Relaxed surfaces of N3Ti4ZnCu (Cm)

Miller indices refer to the conventional cell with roughly a = 5.1 Å, b = 8.9 Å, c = 13.3 Å, beta = 90.0°. A slab's termination, or an adsorbate's site, needn't be the most stable one. Unless it was free, the lattice is the bulk crystal's, which may come from another functional.

A (001) slab with O added as an adsorbate (3 Cu, 9 N, 1 O, 12 Ti and 3 Zn atoms), relaxed in RPBE with the first 18 atoms held:
28
Lattice="5.2015 0 0 -2.5976 4.5064 0 0 0 26.3864" pbc="T T F"
Zn 3.465 3.008 6.129
Zn 0.876 4.504 6.129
Cu 0.864 1.495 6.232
Ti 2.605 1.502 8.313
Ti 0.001 3.007 8.313
Ti 2.602 4.504 8.314
N 4.331 1.502 9.458
N 1.738 3.008 9.458
N -0.861 4.503 9.458
Ti 3.468 0.001 10.691
Ti 0.868 1.502 10.686
Ti -1.731 3.004 10.691
N 0.001 0.001 11.958
N 2.601 1.502 11.957
N 0.002 3.004 11.957
Ti 1.733 0 13.227
Ti -0.865 1.501 13.227
Ti 1.736 3.005 13.223
N 0.86 1.488 14.356
N 3.47 0.011 14.465
N -1.723 3.012 14.465
Ti 2.536 1.512 15.608
Ti 0.044 2.953 15.608
Ti 0.019 0.033 15.678
O 0.799 1.384 16.815
Cu 2.913 0.181 17.85
Cu -1.298 2.614 17.85
Zn 1.512 2.617 18.439

A (001) slab with O added as an adsorbate (3 Cu, 9 N, 1 O, 12 Ti and 3 Zn atoms), relaxed in RPBE with the first 18 atoms held:
28
Lattice="5.2015 0 0 -2.5976 4.5064 0 0 0 26.3864" pbc="T T F"
Zn 1.726 2.987 6.093
Cu 4.323 1.523 6.208
Cu -0.839 4.506 6.208
Ti 2.601 1.504 8.277
Ti 0.004 3.005 8.277
Ti 2.603 4.505 8.273
N 0.87 1.505 9.431
N 3.464 3.006 9.431
N 0.874 4.503 9.431
Ti 1.733 0 10.66
Ti -0.865 1.501 10.66
Ti 1.736 3.005 10.664
N 0.001 0.001 11.928
N 2.601 1.502 11.929
N 0.002 3.004 11.929
Ti 3.468 0.001 13.195
Ti 0.868 1.502 13.2
Ti -1.731 3.004 13.195
N 1.729 0 14.438
N -0.863 1.498 14.438
N 1.739 3.009 14.432
Ti 0.002 0.004 15.563
Ti 2.6 1.501 15.571
Ti 0.002 3.002 15.571
Cu 0.867 1.5 17.681
Zn 3.45 2.939 17.777
Zn 0.824 4.457 17.777
O 2.596 4.493 18.615

A (001) slab with O added as an adsorbate (3 Cu, 9 N, 1 O, 12 Ti and 3 Zn atoms), relaxed in RPBE with the first 18 atoms held:
28
Lattice="5.2015 0 0 -2.5976 4.5064 0 0 0 26.3864" pbc="T T F"
Zn 3.465 3.008 6.129
Zn 0.876 4.504 6.129
Cu 0.864 1.495 6.232
Ti 2.605 1.502 8.313
Ti 0.001 3.007 8.313
Ti 2.602 4.504 8.314
N 4.331 1.502 9.458
N 1.738 3.008 9.458
N -0.861 4.503 9.458
Ti 3.468 0.001 10.691
Ti 0.868 1.502 10.686
Ti -1.731 3.004 10.691
N 0.001 0.001 11.958
N 2.601 1.502 11.957
N 0.002 3.004 11.957
Ti 1.733 0 13.227
Ti -0.865 1.501 13.227
Ti 1.736 3.005 13.223
N 0.859 1.486 14.439
N 3.465 3.006 14.453
N 0.874 4.503 14.453
Ti 2.546 1.536 15.6
Ti 0.059 2.973 15.6
Ti 2.566 4.441 15.651
O 1.772 3.067 16.734
Cu 3.974 1.789 17.795
Cu -0.434 4.336 17.795
Zn 1.139 1.97 18.525

A (001) slab (3 Cu, 9 N, 12 Ti and 3 Zn atoms), relaxed in RPBE with the first 18 atoms held:
27
Lattice="5.2015 0 0 -2.5976 4.5064 0 0 0 26.3864" pbc="T T F"
Zn 1.726 2.987 6.093
Cu 4.323 1.523 6.208
Cu -0.839 4.506 6.208
Ti 2.601 1.504 8.277
Ti 0.004 3.005 8.277
Ti 2.603 4.505 8.273
N 0.87 1.505 9.431
N 3.464 3.006 9.431
N 0.874 4.503 9.431
Ti 1.733 0 10.66
Ti -0.865 1.501 10.66
Ti 1.736 3.005 10.664
N 0.001 0.001 11.928
N 2.601 1.502 11.929
N 0.002 3.004 11.929
Ti 3.468 0.001 13.195
Ti 0.868 1.502 13.2
Ti -1.731 3.004 13.195
N 1.731 0.002 14.433
N -0.863 1.501 14.433
N 1.735 3.003 14.433
Ti 2.609 1.502 15.574
Ti -0.002 3.01 15.574
Ti 2.6 4.5 15.576
Cu 0.891 1.542 17.663
Zn 3.479 2.969 17.772
Zn 0.835 4.497 17.772

A (001) slab with CO added as an adsorbate (1 C, 3 Cu, 9 N, 1 O, 12 Ti and 3 Zn atoms), relaxed in RPBE with the first 18 atoms held:
29
Lattice="5.2015 0 0 -2.5976 4.5064 0 0 0 26.3864" pbc="T T F"
Zn 1.726 2.987 6.093
Cu 4.323 1.523 6.208
Cu -0.839 4.506 6.208
Ti 2.601 1.504 8.277
Ti 0.004 3.005 8.277
Ti 2.603 4.505 8.273
N 0.87 1.505 9.431
N 3.464 3.006 9.431
N 0.874 4.503 9.431
Ti 1.733 0 10.66
Ti -0.865 1.501 10.66
Ti 1.736 3.005 10.664
N 0.001 0.001 11.928
N 2.601 1.502 11.929
N 0.002 3.004 11.929
Ti 3.468 0.001 13.195
Ti 0.868 1.502 13.2
Ti -1.731 3.004 13.195
N 1.73 0.008 14.436
N -0.857 1.503 14.436
N 1.731 2.996 14.435
Ti 2.604 1.502 15.567
Ti 0.002 3.006 15.566
Ti 2.603 4.505 15.564
Zn -1.73 3.008 17.708
Zn 0.875 4.501 17.708
Cu 0.86 1.497 17.801
C 0.859 1.489 19.668
O 0.856 1.482 20.825

A (001) slab (3 Cu, 9 N, 12 Ti and 3 Zn atoms), relaxed in RPBE with the first 18 atoms held:
27
Lattice="5.2015 0 0 -2.5976 4.5064 0 0 0 26.3864" pbc="T T F"
Zn 1.726 2.987 6.093
Cu 4.323 1.523 6.208
Cu -0.839 4.506 6.208
Ti 2.601 1.504 8.277
Ti 0.004 3.005 8.277
Ti 2.603 4.505 8.273
N 0.87 1.505 9.431
N 3.464 3.006 9.431
N 0.874 4.503 9.431
Ti 1.733 0 10.66
Ti -0.865 1.501 10.66
Ti 1.736 3.005 10.664
N 0.001 0.001 11.928
N 2.601 1.502 11.929
N 0.002 3.004 11.929
Ti 3.468 0.001 13.195
Ti 0.868 1.502 13.2
Ti -1.731 3.004 13.195
N 1.717 0 14.421
N -0.858 1.488 14.421
N 1.743 3.017 14.422
Ti 2.603 1.5 15.545
Ti 0 3.004 15.545
Ti 2.601 4.502 15.61
Cu 1.26 2.18 17.704
Zn 3.852 2.339 17.816
Zn 0.103 4.506 17.816
